Relaxed point defects in AlP (P63mc)

Each is one defect in a periodic cell, named by the atoms that it adds and removes. Nearby atoms may have rearranged, and its site needn't be the most stable one. Unless it was free, the lattice is the bulk crystal's, which may come from another functional.

P in place of one Al atom (Al47P49, charge +2), relaxed in r2SCAN:
96
Lattice="0 0 12.7028 11.6024 6.6986 0 0 13.3973 0" pbc="T T T"
P -0.001 2.229 0.011
Al 3.879 2.289 0.04
Al 1.987 5.562 0.04
Al 5.826 5.594 0.022
Al 0 8.902 0.022
Al 3.871 8.932 0.014
Al 7.73 8.987 0.042
Al 1.888 12.252 0.042
Al 5.778 12.292 0.022
Al 9.623 12.255 0.04
Al 7.737 15.63 0.012
Al 9.717 18.945 0.041
P 0.001 2.233 2.27
P 3.888 2.245 2.396
P 1.954 5.592 2.396
P 5.803 5.582 2.394
P 0 8.927 2.393
P 3.869 8.931 2.388
P 7.716 8.944 2.398
P 1.932 12.26 2.397
P 5.798 12.281 2.393
P 9.65 12.289 2.396
P 7.735 15.63 2.385
P 9.671 18.955 2.397
Al 0 4.52 3.142
Al 9.618 7.785 3.14
Al 1.982 14.487 3.142
Al 3.877 4.472 3.209
Al 1.935 7.83 3.198
Al 5.786 7.808 3.199
Al 0 11.148 3.208
Al 3.877 11.154 3.198
Al 7.722 11.171 3.209
Al 5.815 14.506 3.198
Al 9.664 14.527 3.198
Al 7.721 17.852 3.198
P 1.926 1.121 5.52
P 0 4.454 5.52
P 9.678 7.818 5.517
P 3.872 4.466 5.579
P 1.935 7.812 5.573
P 5.804 7.815 5.574
P -0.001 11.159 5.578
P 3.864 11.164 5.573
P 7.732 11.165 5.578
P 5.799 14.515 5.573
P 9.668 14.509 5.573
P 7.738 17.863 5.573
Al 0.001 2.231 6.305
Al 1.932 5.576 6.348
Al 7.743 8.93 6.348
Al 1.931 12.286 6.349
Al 3.863 2.231 6.351
Al 5.808 5.584 6.366
Al 9.673 5.587 6.351
Al 0.001 8.924 6.366
Al 3.869 8.931 6.368
Al 5.797 12.283 6.365
Al 9.673 12.275 6.351
Al 7.736 15.629 6.367
P 0 2.231 8.692
P 3.858 2.227 8.745
P 1.927 5.576 8.742
P 5.804 5.583 8.745
P 9.67 5.593 8.745
P 0.001 8.927 8.744
P 7.744 8.928 8.742
P 1.933 12.291 8.743
P 5.799 12.281 8.744
P 9.681 12.272 8.746
P 7.736 15.63 8.75
P 3.869 8.932 8.75
Al 1.908 1.13 9.491
Al 0.003 4.435 9.492
Al 3.869 4.466 9.517
Al 7.735 4.468 9.534
Al 1.931 7.812 9.533
Al 5.804 7.813 9.535
Al 9.69 7.829 9.492
Al 3.865 11.167 9.534
Al 7.732 11.166 9.518
Al 5.798 14.511 9.533
Al 9.67 14.51 9.533
Al 11.601 17.859 9.517
P 3.892 4.48 11.901
P 7.763 4.491 11.917
P 1.928 7.781 11.917
P 5.837 7.824 11.918
P 0.002 11.133 11.901
P 3.836 11.189 11.917
P 7.712 11.179 11.902
P 5.768 14.522 11.916
P 9.676 14.473 11.916
P 1.826 1.184 11.953
P 0.005 4.336 11.954
P 9.772 7.874 11.952
